Relaxed crystal structures

LaTiVO6 (P4mm), relaxed in r2SCAN:
{"group": "P4mm", "cell": {"a": 3.767, "c": 7.856}, "sites": [["La", "1a", 0, 0, 0], ["Ti", "1b", 0.5, 0.5, 0.258], ["V", "1b", 0.5, 0.5, 0.7234], ["O", "1b", 0.5, 0.5, 0.5144], ["O", "1b", 0.5, 0.5, 0.9972], ["O", "2c", 0.5, 0, 0.2296], ["O", "2c", 0.5, 0, 0.7641]]}

LaTiVO6 (P-1), relaxed in r2SCAN:
{"group": "P-1", "cell": {"a": 5.149, "b": 5.365, "c": 9.364, "alpha": 95.93, "beta": 99.15, "gamma": 93.22}, "sites": [["La", "2i", -0.0511, 0.7219, 0.3321], ["Ti", "2i", 0.0686, 0.2663, 0.0499], ["V", "2i", 0.4591, 0.199, 0.3486], ["O", "2i", 0.8162, 0.4738, 0.0744], ["O", "2i", -0.0112, 0.959, 0.1255], ["O", "2i", 0.5432, 0.9401, 0.2611], ["O", "2i", 0.301, 0.395, 0.2256], ["O", "2i", 0.7351, 0.3726, 0.4431], ["O", "2i", 0.2264, 0.1039, 0.4483]]}

LaTiVO6 (P-1), no spin, relaxed in r2SCAN:
{"group": "P-1", "cell": {"a": 5.234, "b": 5.272, "c": 33.499, "alpha": 90.58, "beta": 88.86, "gamma": 90.2}, "sites": [["La", "2i", 0.8018, 0.9871, 0.1935], ["La", "2i", 0.7761, 0.4878, 0.2789], ["La", "2i", 0.2664, 0.4915, 0.3678], ["La", "2i", 0.2557, 0.9972, 0.4558], ["Ti", "2i", 0.6102, 0.0809, 0.1038], ["Ti", "2i", 0.8844, 0.5735, 0.1099], ["Ti", "2i", 0.1063, 0.8725, 0.0356], ["Ti", "2i", 0.3855, 0.3777, 0.0372], ["V", "2i", 0.2808, 0.4712, 0.1875], ["V", "2i", 0.2802, 0.9866, 0.2802], ["V", "2i", 0.767, 0.9919, 0.3674], ["V", "2i", 0.7555, 0.4972, 0.456], ["O", "2i", 0.6381, 0.7844, 0.1358], ["O", "2i", 0.8674, 0.2601, 0.1342], ["O", "2i", 0.6491, 0.4117, 0.0747], ["O", "2i", 0.8263, 0.9057, 0.0712], ["O", "2i", 0.1547, 0.5727, 0.0704], ["O", "2i", 0.3248, 0.0718, 0.0703], ["O", "2i", 0.1223, 0.1959, 0.008], ["O", "2i", 0.3742, 0.6935, 0.007], ["O", "2i", 0.3992, 0.2217, 0.1608], ["O", "2i", 0.1126, 0.6821, 0.1576], ["O", "2i", 0.5222, 0.6065, 0.215], ["O", "2i", 0.0475, 0.3528, 0.2196], ["O", "2i", 0.5324, 0.1093, 0.2529], ["O", "2i", 0.0405, 0.8525, 0.2527], ["O", "2i", 0.4042, 0.7425, 0.3074], ["O", "2i", 0.1469, 0.2343, 0.3071], ["O", "2i", 0.8977, 0.7444, 0.34], ["O", "2i", 0.6442, 0.2367, 0.3401], ["O", "2i", 1.0098, 0.1196, 0.3951], ["O", "2i", 0.5171, 0.8674, 0.395], ["O", "2i", 1.0058, 0.6219, 0.4284], ["O", "2i", 0.5121, 0.3693, 0.4284], ["O", "2i", 0.8784, 0.2529, 0.4833], ["O", "2i", 0.6258, 0.745, 0.4834]]}

LaTiVO6 (P-1), relaxed in r2SCAN:
{"group": "P-1", "cell": {"a": 6.529, "b": 7.479, "c": 20.846, "alpha": 84.84, "beta": 86.39, "gamma": 90.01}, "sites": [["La", "2i", 0.9365, 0.0679, 0.2282], ["La", "2i", 0.6765, 0.5698, 0.2204], ["La", "2i", 0.3929, 0.5222, 0.4111], ["La", "2i", 0.1417, 0.0222, 0.4111], ["Ti", "2i", 0.8034, 0.1166, 0.0373], ["Ti", "2i", 0.8096, 0.6144, 0.038], ["Ti", "2i", 0.2584, 0.1066, 0.0765], ["Ti", "2i", 0.2554, 0.6049, 0.0795], ["V", "2i", 0.4395, 0.0667, 0.2331], ["V", "2i", 0.1619, 0.565, 0.2396], ["V", "2i", 0.8911, 0.5232, 0.407], ["V", "2i", 0.6427, 0.0226, 0.4095], ["O", "2i", 0.5505, 0.1083, 0.0706], ["O", "2i", 0.5611, 0.6054, 0.0745], ["O", "2i", 0.1518, 0.1272, 0.9891], ["O", "2i", 0.1499, 0.6281, 0.99], ["O", "2i", 0.9613, 0.0989, 0.1082], ["O", "2i", 0.9657, 0.5965, 0.11], ["O", "2i", 0.7412, 0.1412, 0.9404], ["O", "2i", 0.7412, 0.6383, 0.9411], ["O", "2i", 0.6027, 0.2459, 0.2291], ["O", "2i", 0.6027, 0.8895, 0.2289], ["O", "2i", 0.2794, 0.0826, 0.171], ["O", "2i", 0.2607, 0.0507, 0.296], ["O", "2i", 0.9997, 0.7431, 0.2394], ["O", "2i", 0.9995, 0.3871, 0.2396], ["O", "2i", 0.3249, 0.5816, 0.1716], ["O", "2i", 0.3403, 0.5513, 0.2957], ["O", "2i", 0.0586, 0.6997, 0.4077], ["O", "2i", 0.0585, 0.3464, 0.4077], ["O", "2i", 0.7384, 0.5392, 0.3432], ["O", "2i", 0.7139, 0.5069, 0.4717], ["O", "2i", 0.4763, 0.199, 0.4102], ["O", "2i", 0.4763, 0.8458, 0.4103], ["O", "2i", 0.8205, 0.0385, 0.3454], ["O", "2i", 0.7975, 0.0067, 0.4733]]}

LaTiVO6 (P-1), relaxed in r2SCAN:
{"group": "P-1", "cell": {"a": 5.31, "b": 5.155, "c": 33.458, "alpha": 89.74, "beta": 89.16, "gamma": 89.14}, "sites": [["La", "2i", 0.7864, 0.0109, 0.1915], ["La", "2i", 0.7692, 0.5074, 0.2779], ["La", "2i", 0.262, 0.5036, 0.3669], ["La", "2i", 0.2541, 0.0012, 0.4557], ["Ti", "2i", 0.1003, 0.1409, 0.0339], ["Ti", "2i", 0.4022, 0.6275, 0.0378], ["Ti", "2i", 0.8952, 0.5963, 0.1085], ["Ti", "2i", 0.6236, 0.1012, 0.0984], ["V", "2i", 0.2714, 0.4941, 0.186], ["V", "2i", 0.272, 0.0067, 0.2787], ["V", "2i", 0.7623, 0.0039, 0.367], ["V", "2i", 0.7541, 0.5012, 0.4554], ["O", "2i", 0.1535, 0.817, 0.0029], ["O", "2i", 0.349, 0.3196, 0.0028], ["O", "2i", 0.8531, 0.2884, 0.1339], ["O", "2i", 0.6415, 0.8108, 0.1327], ["O", "2i", 0.1166, 0.4575, 0.0658], ["O", "2i", 0.3768, 0.9556, 0.0646], ["O", "2i", 0.8865, 0.9504, 0.0725], ["O", "2i", 0.6129, 0.4527, 0.0748], ["O", "2i", 0.3883, 0.2379, 0.1609], ["O", "2i", 0.1131, 0.7093, 0.153], ["O", "2i", 0.5091, 0.6307, 0.213], ["O", "2i", 0.0334, 0.3839, 0.2173], ["O", "2i", 0.5217, 0.1308, 0.2518], ["O", "2i", 0.0322, 0.8783, 0.2515], ["O", "2i", 0.397, 0.7563, 0.3064], ["O", "2i", 0.1395, 0.2555, 0.3062], ["O", "2i", 0.8923, 0.7559, 0.339], ["O", "2i", 0.6379, 0.2539, 0.339], ["O", "2i", 1.0046, 0.1286, 0.3942], ["O", "2i", 0.5149, 0.8775, 0.3942], ["O", "2i", 1.0017, 0.6279, 0.4283], ["O", "2i", 0.5113, 0.3762, 0.4283], ["O", "2i", 0.8786, 0.2515, 0.4834], ["O", "2i", 0.6245, 0.7494, 0.4834]]}

LaTiVO6 (P-1), no spin, relaxed in r2SCAN:
{"group": "P-1", "cell": {"a": 6.529, "b": 7.479, "c": 20.845, "alpha": 84.85, "beta": 86.39, "gamma": 90.01}, "sites": [["La", "2i", 0.9365, 0.068, 0.2282], ["La", "2i", 0.6764, 0.5699, 0.2204], ["La", "2i", 0.3928, 0.5222, 0.4111], ["La", "2i", 0.1417, 0.0222, 0.4111], ["Ti", "2i", 0.8033, 0.1167, 0.0373], ["Ti", "2i", 0.8097, 0.6145, 0.038], ["Ti", "2i", 0.2583, 0.1066, 0.0765], ["Ti", "2i", 0.2556, 0.6049, 0.0795], ["V", "2i", 0.4395, 0.0668, 0.2331], ["V", "2i", 0.1619, 0.5651, 0.2396], ["V", "2i", 0.8911, 0.5232, 0.407], ["V", "2i", 0.6426, 0.0227, 0.4095], ["O", "2i", 0.5505, 0.1083, 0.0707], ["O", "2i", 0.5612, 0.6054, 0.0745], ["O", "2i", 0.1518, 0.1272, 0.9891], ["O", "2i", 0.1499, 0.6281, 0.99], ["O", "2i", 0.9613, 0.0989, 0.1082], ["O", "2i", 0.9658, 0.5965, 0.11], ["O", "2i", 0.7411, 0.1412, 0.9404], ["O", "2i", 0.7412, 0.6383, 0.9411], ["O", "2i", 0.6027, 0.246, 0.2291], ["O", "2i", 0.6027, 0.8896, 0.2289], ["O", "2i", 0.2794, 0.0827, 0.1711], ["O", "2i", 0.2606, 0.0509, 0.296], ["O", "2i", 0.9997, 0.7432, 0.2394], ["O", "2i", 0.9994, 0.3872, 0.2396], ["O", "2i", 0.3249, 0.5816, 0.1716], ["O", "2i", 0.3402, 0.5513, 0.2957], ["O", "2i", 0.0585, 0.6997, 0.4077], ["O", "2i", 0.0585, 0.3464, 0.4076], ["O", "2i", 0.7383, 0.5393, 0.3432], ["O", "2i", 0.7139, 0.507, 0.4717], ["O", "2i", 0.4763, 0.1991, 0.4103], ["O", "2i", 0.4762, 0.8458, 0.4103], ["O", "2i", 0.8205, 0.0386, 0.3454], ["O", "2i", 0.7975, 0.0067, 0.4733]]}

LaTiVO6 (P-1), relaxed in r2SCAN:
{"group": "P-1", "cell": {"a": 6.627, "b": 7.387, "c": 19.908, "alpha": 91.21, "beta": 93.77, "gamma": 89.72}, "sites": [["La", "2i", 0.7379, 0.1378, 0.2495], ["La", "2i", 0.0329, 0.6411, 0.2318], ["La", "2i", 0.449, 0.8426, 0.4069], ["La", "2i", 0.1489, 0.3393, 0.4237], ["Ti", "2i", 0.8219, 0.1264, 0.0438], ["Ti", "2i", 0.8123, 0.6316, 0.0403], ["Ti", "2i", 0.2889, 0.1286, 0.0838], ["Ti", "2i", 0.2893, 0.6288, 0.0768], ["V", "2i", 0.2375, 0.1384, 0.2542], ["V", "2i", 0.5406, 0.6494, 0.2294], ["V", "2i", 0.9393, 0.8311, 0.399], ["V", "2i", 0.6561, 0.3327, 0.43], ["O", "2i", 0.5923, 0.1298, 0.0826], ["O", "2i", 0.5783, 0.6291, 0.0759], ["O", "2i", 0.1508, 0.1221, 0.9888], ["O", "2i", 0.1503, 0.6236, 0.9863], ["O", "2i", 0.0207, 0.1338, 0.1142], ["O", "2i", 0.0092, 0.6372, 0.1112], ["O", "2i", 0.7116, 0.1207, 0.9398], ["O", "2i", 0.7134, 0.6257, 0.9417], ["O", "2i", 0.0673, 0.9656, 0.2519], ["O", "2i", 0.7051, 0.472, 0.242], ["O", "2i", 0.1194, 0.9944, 0.419], ["O", "2i", 0.4759, 0.4967, 0.4135], ["O", "2i", 0.0892, 0.3238, 0.2672], ["O", "2i", 0.6921, 0.8196, 0.2084], ["O", "2i", 0.0646, 0.6483, 0.3669], ["O", "2i", 0.5227, 0.155, 0.4587], ["O", "2i", 0.4112, 0.1221, 0.3202], ["O", "2i", 0.3392, 0.5926, 0.1739], ["O", "2i", 0.7572, 0.9041, 0.3425], ["O", "2i", 0.8299, 0.3936, 0.4925], ["O", "2i", 0.3841, 0.1459, 0.1865], ["O", "2i", 0.4036, 0.7072, 0.2952], ["O", "2i", 0.7926, 0.7729, 0.4622], ["O", "2i", 0.808, 0.2782, 0.3665]]}

LaTiVO6 (P-1), relaxed in r2SCAN+rVV10:
{"group": "P-1", "cell": {"a": 6.519, "b": 7.448, "c": 20.748, "alpha": 84.85, "beta": 86.29, "gamma": 90}, "sites": [["La", "2i", 0.9372, 0.0679, 0.2286], ["La", "2i", 0.6788, 0.5703, 0.2185], ["La", "2i", 0.3931, 0.5223, 0.4112], ["La", "2i", 0.1417, 0.0223, 0.4111], ["Ti", "2i", 0.8049, 0.1167, 0.0375], ["Ti", "2i", 0.8121, 0.6142, 0.0383], ["Ti", "2i", 0.2597, 0.1066, 0.0768], ["Ti", "2i", 0.2577, 0.6046, 0.08], ["V", "2i", 0.4407, 0.0668, 0.2331], ["V", "2i", 0.1628, 0.5649, 0.2402], ["V", "2i", 0.8913, 0.5234, 0.4065], ["V", "2i", 0.6426, 0.0226, 0.4096], ["O", "2i", 0.5515, 0.1085, 0.0712], ["O", "2i", 0.5632, 0.6047, 0.0755], ["O", "2i", 0.1503, 0.1273, 0.989], ["O", "2i", 0.1475, 0.628, 0.9901], ["O", "2i", 0.9622, 0.099, 0.1086], ["O", "2i", 0.9663, 0.5961, 0.1111], ["O", "2i", 0.7396, 0.1414, 0.9405], ["O", "2i", 0.7395, 0.6379, 0.9414], ["O", "2i", 0.6038, 0.2467, 0.229], ["O", "2i", 0.6037, 0.8889, 0.2286], ["O", "2i", 0.2796, 0.0832, 0.1711], ["O", "2i", 0.2618, 0.0505, 0.2964], ["O", "2i", 1.0008, 0.7438, 0.2399], ["O", "2i", 1.0007, 0.3862, 0.2402], ["O", "2i", 0.3258, 0.5816, 0.1717], ["O", "2i", 0.3424, 0.5513, 0.296], ["O", "2i", 0.0589, 0.7006, 0.4072], ["O", "2i", 0.0589, 0.3459, 0.4072], ["O", "2i", 0.739, 0.5396, 0.3425], ["O", "2i", 0.7141, 0.507, 0.4717], ["O", "2i", 0.4763, 0.1997, 0.4103], ["O", "2i", 0.4763, 0.8452, 0.4104], ["O", "2i", 0.8208, 0.0386, 0.3451], ["O", "2i", 0.7974, 0.0068, 0.4735]]}

LaTiVO6 (P-1), relaxed in r2SCAN+rVV10:
{"group": "P-1", "cell": {"a": 5.211, "b": 5.25, "c": 33.392, "alpha": 90.64, "beta": 88.77, "gamma": 90.18}, "sites": [["La", "2i", 0.806, 0.9844, 0.1933], ["La", "2i", 0.7781, 0.4864, 0.2788], ["La", "2i", 0.2676, 0.4905, 0.3677], ["La", "2i", 0.2561, 0.9968, 0.4558], ["Ti", "2i", 0.6045, 0.0775, 0.1043], ["Ti", "2i", 0.8849, 0.5694, 0.1098], ["Ti", "2i", 0.1029, 0.8731, 0.0361], ["Ti", "2i", 0.3864, 0.3775, 0.0371], ["V", "2i", 0.2845, 0.469, 0.1873], ["V", "2i", 0.2829, 0.985, 0.2802], ["V", "2i", 0.7682, 0.9909, 0.3673], ["V", "2i", 0.7559, 0.4969, 0.456], ["O", "2i", 0.6365, 0.7779, 0.136], ["O", "2i", 0.8694, 0.2545, 0.1341], ["O", "2i", 0.6545, 0.4039, 0.0741], ["O", "2i", 0.8177, 0.8977, 0.0708], ["O", "2i", 0.1604, 0.5761, 0.0712], ["O", "2i", 0.3167, 0.0751, 0.0713], ["O", "2i", 0.1196, 0.198, 0.0084], ["O", "2i", 0.3762, 0.6959, 0.0074], ["O", "2i", 0.4004, 0.2166, 0.1602], ["O", "2i", 0.115, 0.6808, 0.1576], ["O", "2i", 0.5274, 0.6028, 0.2149], ["O", "2i", 0.0523, 0.3502, 0.2197], ["O", "2i", 0.5364, 0.107, 0.2527], ["O", "2i", 0.0441, 0.8492, 0.2524], ["O", "2i", 0.4072, 0.741, 0.3076], ["O", "2i", 0.1479, 0.2337, 0.307], ["O", "2i", 0.9005, 0.7432, 0.3397], ["O", "2i", 0.6448, 0.236, 0.3398], ["O", "2i", 0.011, 0.1197, 0.3951], ["O", "2i", 0.5179, 0.8655, 0.3951], ["O", "2i", 0.0067, 0.6223, 0.4283], ["O", "2i", 0.5126, 0.3677, 0.4283], ["O", "2i", 0.8797, 0.2525, 0.4834], ["O", "2i", 0.6248, 0.7451, 0.4835]]}

LaTiVO6 (P-1), relaxed in r2SCAN:
{"group": "P-1", "cell": {"a": 4.928, "b": 5.027, "c": 20.136, "alpha": 88.63, "beta": 83.12, "gamma": 81.8}, "sites": [["La", "2i", 0.0842, 0.3673, 0.0923], ["La", "2i", 0.2666, 0.3854, 0.7176], ["Ti", "2i", 0.1082, 0.4432, 0.4237], ["Ti", "2i", 0.4578, 0.2363, 0.5433], ["V", "2i", 0.2323, 0.1104, 0.2748], ["V", "2i", 0.41, 0.1408, 0.9056], ["O", "2i", 0.0357, 0.2647, 0.346], ["O", "2i", 0.0969, 0.2947, 0.2116], ["O", "2i", 0.1347, 0.249, 0.6001], ["O", "2i", 0.2067, 0.783, 0.268], ["O", "2i", 0.2145, 0.3049, 0.9729], ["O", "2i", 0.2292, 0.587, 0.5083], ["O", "2i", 0.2487, 0.8428, 0.0936], ["O", "2i", 0.2799, 0.3104, 0.8388], ["O", "2i", 0.3426, 0.1094, 0.4575], ["O", "2i", 0.386, 0.8058, 0.9059], ["O", "2i", 0.4098, 0.5914, 0.3857], ["O", "2i", 0.4291, 0.8742, 0.7229]]}
